Relaxed surfaces of Cu2Ga2Te3Se (C2)

Miller indices refer to the conventional cell with roughly a = 13.1 Å, b = 5.9 Å, c = 5.9 Å, beta = 116.6°. A slab's termination, or an adsorbate's site, needn't be the most stable one. Unless it was free, the lattice is the bulk crystal's, which may come from another functional.

A (101) slab with CO added as an adsorbate (1 C, 20 Cu, 20 Ga, 1 O, 10 Se and 30 Te atoms), relaxed in r2SCAN+rVV10 with the first 48 atoms held:
82
Lattice="11.8072 0 0 0 16.565 0 0 0 22.8113" pbc="T T F"
Te 4.231 16.552 5.616
Te 10.135 16.552 5.616
Te 4.324 4.25 5.739
Te 10.228 4.25 5.739
Te 4.332 8.323 5.859
Te 10.235 8.323 5.859
Se 4.379 12.519 5.913
Se 10.283 12.519 5.913
Cu 5.356 2.055 6.453
Cu 11.26 2.055 6.453
Cu 5.566 6.25 6.611
Cu 11.47 6.25 6.611
Ga 5.435 14.594 6.581
Ga 11.338 14.594 6.581
Ga 5.395 10.522 6.677
Ga 11.299 10.522 6.677
Te 1.53 1.992 7.887
Te 7.434 1.992 7.887
Ga 2.952 4.219 7.888
Ga 8.855 4.219 7.888
Cu 3.286 0.066 8.016
Cu 9.19 0.066 8.016
Cu 3.11 12.494 7.979
Cu 9.014 12.494 7.979
Se 1.463 6.209 8.095
Se 7.366 6.209 8.095
Ga 2.87 8.171 8.05
Ga 8.773 8.171 8.05
Te 1.586 14.579 8.143
Te 7.49 14.579 8.143
Te 1.544 10.471 8.205
Te 7.447 10.471 8.205
Ga 0.031 2.021 10.016
Ga 5.935 2.021 10.016
Cu 0.037 6.212 10.037
Cu 5.94 6.212 10.037
Te 4.418 4.168 10.126
Te 10.321 4.168 10.126
Se 4.466 0.042 10.156
Se 10.37 0.042 10.156
Te 4.476 8.324 10.156
Te 10.379 8.324 10.156
Te 4.418 12.48 10.185
Te 10.321 12.48 10.185
Cu 0.037 10.436 10.275
Cu 5.94 10.436 10.275
Ga 0.031 14.627 10.295
Ga 5.935 14.627 10.295
Te 1.555 6.189 12.102
Te 7.459 6.196 12.097
Te 1.589 2.068 12.163
Te 7.495 2.082 12.161
Ga 8.759 8.514 12.247
Se 1.46 10.433 12.221
Se 7.295 10.438 12.242
Cu 9.195 0.011 12.297
Cu 3.114 4.154 12.334
Cu 9.023 4.17 12.336
Ga 2.885 8.487 12.257
Cu 3.295 16.559 12.301
Ga 2.971 12.408 12.425
Ga 8.824 12.406 12.404
Te 1.535 14.633 12.431
Te 7.433 14.655 12.422
Ga 11.302 6.134 13.612
Ga 5.433 6.158 13.648
Ga 5.448 2.102 13.723
Ga 11.345 2.077 13.721
Cu 11.455 10.391 13.694
Cu 5.34 14.635 13.847
Cu 11.24 14.614 13.838
Cu 6.014 10.41 14.321
Se 4.387 4.175 14.401
Se 10.289 4.15 14.404
Te 4.34 8.341 14.435
Te 10.211 8.315 14.439
Te 10.213 12.405 14.543
Te 4.37 12.401 14.552
Te 4.234 0.15 14.695
Te 10.136 0.128 14.694
C 7.014 10.324 15.858
O 7.515 10.297 16.877

A (101) slab (20 Cu, 20 Ga, 10 Se and 30 Te atoms), relaxed in r2SCAN+rVV10 with the first 48 atoms held:
80
Lattice="11.8072 0 0 0 16.565 0 0 0 22.8113" pbc="T T F"
Te 4.231 16.552 5.616
Te 10.135 16.552 5.616
Te 4.324 4.25 5.739
Te 10.228 4.25 5.739
Te 4.332 8.323 5.859
Te 10.235 8.323 5.859
Se 4.379 12.519 5.913
Se 10.283 12.519 5.913
Cu 5.356 2.055 6.453
Cu 11.26 2.055 6.453
Cu 5.566 6.25 6.611
Cu 11.47 6.25 6.611
Ga 5.435 14.594 6.581
Ga 11.338 14.594 6.581
Ga 5.395 10.522 6.677
Ga 11.299 10.522 6.677
Te 1.53 1.992 7.887
Te 7.434 1.992 7.887
Ga 2.952 4.219 7.888
Ga 8.855 4.219 7.888
Cu 3.286 0.066 8.016
Cu 9.19 0.066 8.016
Cu 3.11 12.494 7.979
Cu 9.014 12.494 7.979
Se 1.463 6.209 8.095
Se 7.366 6.209 8.095
Ga 2.87 8.171 8.05
Ga 8.773 8.171 8.05
Te 1.586 14.579 8.143
Te 7.49 14.579 8.143
Te 1.544 10.471 8.205
Te 7.447 10.471 8.205
Ga 0.031 2.021 10.016
Ga 5.935 2.021 10.016
Cu 0.037 6.212 10.037
Cu 5.94 6.212 10.037
Te 4.418 4.168 10.126
Te 10.321 4.168 10.126
Se 4.466 0.042 10.156
Se 10.37 0.042 10.156
Te 4.476 8.324 10.156
Te 10.379 8.324 10.156
Te 4.418 12.48 10.185
Te 10.321 12.48 10.185
Cu 0.037 10.436 10.275
Cu 5.94 10.436 10.275
Ga 0.031 14.627 10.295
Ga 5.935 14.627 10.295
Te 1.552 6.186 12.094
Te 7.456 6.184 12.098
Te 1.588 2.076 12.164
Te 7.49 2.075 12.165
Se 1.458 10.437 12.218
Se 7.363 10.437 12.22
Cu 3.282 0.009 12.295
Cu 9.187 0.009 12.293
Cu 3.119 4.162 12.335
Cu 9.021 4.159 12.334
Ga 2.876 8.485 12.26
Ga 8.778 8.484 12.259
Ga 2.951 12.428 12.42
Ga 8.854 12.43 12.42
Te 1.522 14.65 12.429
Te 7.425 14.651 12.43
Ga 5.408 6.128 13.622
Ga 11.313 6.13 13.619
Ga 5.439 2.07 13.725
Ga 11.343 2.072 13.721
Cu 5.561 10.39 13.703
Cu 11.471 10.393 13.708
Cu 5.338 14.612 13.855
Cu 11.241 14.611 13.854
Se 4.384 4.146 14.404
Se 10.29 4.147 14.4
Te 4.324 8.306 14.453
Te 10.228 8.307 14.453
Te 4.324 12.402 14.565
Te 10.226 12.401 14.565
Te 4.223 0.124 14.695
Te 10.129 0.125 14.692

A (101) slab (20 Cu, 20 Ga, 10 Se and 30 Te atoms), relaxed in HSE06+D4 with the first 48 atoms held:
80
Lattice="11.8072 0 0 0 16.565 0 0 0 22.8113" pbc="T T F"
Te 4.231 16.552 5.616
Te 10.135 16.552 5.616
Te 4.324 4.25 5.739
Te 10.228 4.25 5.739
Te 4.332 8.323 5.859
Te 10.235 8.323 5.859
Se 4.379 12.519 5.913
Se 10.283 12.519 5.913
Cu 5.356 2.055 6.453
Cu 11.26 2.055 6.453
Cu 5.566 6.25 6.611
Cu 11.47 6.25 6.611
Ga 5.435 14.594 6.581
Ga 11.338 14.594 6.581
Ga 5.395 10.522 6.677
Ga 11.299 10.522 6.677
Te 1.53 1.992 7.887
Te 7.434 1.992 7.887
Ga 2.952 4.219 7.888
Ga 8.855 4.219 7.888
Cu 3.286 0.066 8.016
Cu 9.19 0.066 8.016
Cu 3.11 12.494 7.979
Cu 9.014 12.494 7.979
Se 1.463 6.209 8.095
Se 7.366 6.209 8.095
Ga 2.87 8.171 8.05
Ga 8.773 8.171 8.05
Te 1.586 14.579 8.143
Te 7.49 14.579 8.143
Te 1.544 10.471 8.205
Te 7.447 10.471 8.205
Ga 0.031 2.021 10.016
Ga 5.935 2.021 10.016
Cu 0.037 6.212 10.037
Cu 5.94 6.212 10.037
Te 4.418 4.168 10.126
Te 10.321 4.168 10.126
Se 4.466 0.042 10.156
Se 10.37 0.042 10.156
Te 4.476 8.324 10.156
Te 10.379 8.324 10.156
Te 4.418 12.48 10.185
Te 10.321 12.48 10.185
Cu 0.037 10.436 10.275
Cu 5.94 10.436 10.275
Ga 0.031 14.627 10.295
Ga 5.935 14.627 10.295
Te 1.575 2.088 12.141
Te 7.478 2.088 12.141
Te 1.574 6.208 12.083
Te 7.478 6.208 12.083
Ga 2.886 8.493 12.237
Ga 8.789 8.493 12.237
Se 1.496 10.442 12.198
Se 7.4 10.442 12.198
Cu 3.252 0.01 12.267
Cu 9.155 0.01 12.267
Cu 3.113 4.162 12.333
Cu 9.017 4.162 12.333
Ga 2.959 12.436 12.397
Ga 8.863 12.436 12.397
Te 1.518 14.634 12.405
Te 7.422 14.634 12.405
Ga 5.438 6.15 13.59
Ga 11.342 6.15 13.59
Ga 5.456 2.088 13.709
Ga 11.36 2.088 13.709
Cu 5.597 10.414 13.704
Cu 11.501 10.414 13.704
Cu 5.356 14.619 13.884
Cu 11.259 14.619 13.884
Se 4.434 4.171 14.39
Se 10.337 4.171 14.39
Te 4.322 8.299 14.417
Te 10.225 8.299 14.417
Te 4.294 12.403 14.55
Te 10.198 12.403 14.55
Te 4.215 0.171 14.672
Te 10.118 0.171 14.672

A (101) slab with CO added as an adsorbate (1 C, 20 Cu, 20 Ga, 1 O, 10 Se and 30 Te atoms), relaxed in HSE06+D4 with the first 48 atoms held:
82
Lattice="11.8072 0 0 0 16.565 0 0 0 22.8113" pbc="T T F"
Te 4.231 16.552 5.616
Te 10.135 16.552 5.616
Te 4.324 4.25 5.739
Te 10.228 4.25 5.739
Te 4.332 8.323 5.859
Te 10.235 8.323 5.859
Se 4.379 12.519 5.913
Se 10.283 12.519 5.913
Cu 5.356 2.055 6.453
Cu 11.26 2.055 6.453
Cu 5.566 6.25 6.611
Cu 11.47 6.25 6.611
Ga 5.435 14.594 6.581
Ga 11.338 14.594 6.581
Ga 5.395 10.522 6.677
Ga 11.299 10.522 6.677
Te 1.53 1.992 7.887
Te 7.434 1.992 7.887
Ga 2.952 4.219 7.888
Ga 8.855 4.219 7.888
Cu 3.286 0.066 8.016
Cu 9.19 0.066 8.016
Cu 3.11 12.494 7.979
Cu 9.014 12.494 7.979
Se 1.463 6.209 8.095
Se 7.366 6.209 8.095
Ga 2.87 8.171 8.05
Ga 8.773 8.171 8.05
Te 1.586 14.579 8.143
Te 7.49 14.579 8.143
Te 1.544 10.471 8.205
Te 7.447 10.471 8.205
Ga 0.031 2.021 10.016
Ga 5.935 2.021 10.016
Cu 0.037 6.212 10.037
Cu 5.94 6.212 10.037
Te 4.418 4.168 10.126
Te 10.321 4.168 10.126
Se 4.466 0.042 10.156
Se 10.37 0.042 10.156
Te 4.476 8.324 10.156
Te 10.379 8.324 10.156
Te 4.418 12.48 10.185
Te 10.321 12.48 10.185
Cu 0.037 10.436 10.275
Cu 5.94 10.436 10.275
Ga 0.031 14.627 10.295
Ga 5.935 14.627 10.295
Te 1.574 2.089 12.142
Te 7.479 2.084 12.14
Te 1.576 6.217 12.083
Te 7.483 6.218 12.088
Ga 2.867 8.52 12.224
Ga 8.804 8.502 12.237
Se 1.425 10.44 12.227
Se 7.4 10.44 12.203
Cu 3.255 0.011 12.268
Cu 9.155 0.003 12.267
Cu 3.11 4.166 12.331
Cu 9.012 4.161 12.331
Ga 2.928 12.409 12.382
Ga 8.885 12.416 12.406
Te 1.524 14.633 12.399
Te 7.434 14.618 12.406
Ga 5.429 6.148 13.576
Ga 11.354 6.163 13.603
Ga 5.459 2.091 13.708
Ga 11.356 2.102 13.706
Cu 5.585 10.413 13.696
Cu 5.348 14.61 13.861
Cu 11.266 14.62 13.884
Cu 0.107 10.44 14.282
Se 4.43 4.172 14.387
Se 10.335 4.186 14.388
Te 4.315 8.301 14.402
Te 10.256 8.33 14.398
Te 4.271 12.4 14.532
Te 10.23 12.392 14.549
Te 4.226 0.165 14.666
Te 10.125 0.175 14.666
C 1.139 10.319 15.844
O 1.654 10.264 16.844
